Relaxed crystal structures

PuFeAl (C2/m), relaxed in r2SCAN:
{"group": "C2/m", "cell": {"a": 11.047, "b": 4.407, "c": 4.695, "beta": 104.5}, "sites": [["Pu", "4i", 0.1292, 0, 0.3247], ["Fe", "4i", 0.1946, 0, 0.8755], ["Al", "4i", 0.4199, 0, 0.2045]]}

PuFeAl (P-62m), relaxed in r2SCAN:
{"group": "P-62m", "cell": {"a": 6.815, "c": 4.106}, "sites": [["Pu", "3g", 0.5659, 0, 0.5], ["Al", "3f", 0.2305, 0, 0], ["Fe", "2c", "1/3", "2/3", 0], ["Fe", "1b", 0, 0, 0.5]]}

YFeAl (P-62m), relaxed in r2SCAN:
{"group": "P-62m", "cell": {"a": 7.019, "c": 4.04}, "sites": [["Y", "3g", 0.5833, 0, 0.5], ["Al", "3f", 0.238, 0, 0], ["Fe", "2c", "1/3", "2/3", 0], ["Fe", "1b", 0, 0, 0.5]]}
